Relaxed surfaces of PtCu (R-3m)

Miller indices refer to the conventional cell with roughly a = 2.7 Å, c = 12.7 Å. A slab's termination, or an adsorbate's site, needn't be the most stable one. Unless it was free, the lattice is the bulk crystal's, which may come from another functional.

A (01-12) slab with CO added as an adsorbate (CCu8OPt8), relaxed in RPBE with the first 8 atoms held:
18
Lattice="2.7584 4.634 0 -2.7584 4.634 0 0 0 20.95" pbc="T T F"
Pt 0 0.009 5.885
Pt 0 4.643 5.885
Cu -1.379 6.932 5.866
Cu 1.379 6.932 5.866
Cu 0 1.496 8.101
Pt -1.379 3.805 8.113
Pt 1.379 3.805 8.113
Cu 0 6.13 8.101
Pt 0.027 2.998 10.343
Cu -1.379 5.326 10.344
Cu 1.379 5.338 10.323
Pt -0.027 7.632 10.343
Cu 0.013 4.636 12.483
Cu 2.745 4.636 12.483
Pt 1.379 6.934 12.522
Pt -1.379 6.933 12.734
C -1.381 6.75 14.585
O -1.382 6.659 15.74

A (01-12) slab with CO added as an adsorbate (CCu8OPt8), relaxed in RPBE with the first 8 atoms held:
18
Lattice="2.7584 4.634 0 -2.7584 4.634 0 0 0 20.95" pbc="T T F"
Pt 0 0.009 5.885
Pt 0 4.643 5.885
Cu -1.379 6.932 5.866
Cu 1.379 6.932 5.866
Cu 0 1.496 8.101
Pt -1.379 3.805 8.113
Pt 1.379 3.805 8.113
Cu 0 6.13 8.101
Pt 0 3.012 10.321
Cu -1.392 5.323 10.341
Cu 1.392 5.323 10.341
Pt 0 7.616 10.371
Cu 0 4.563 12.501
Cu -0.001 9.131 12.542
Pt -1.376 6.817 12.658
Pt 1.375 6.817 12.658
C -0.001 2.038 14.147
O 0 2.009 15.327
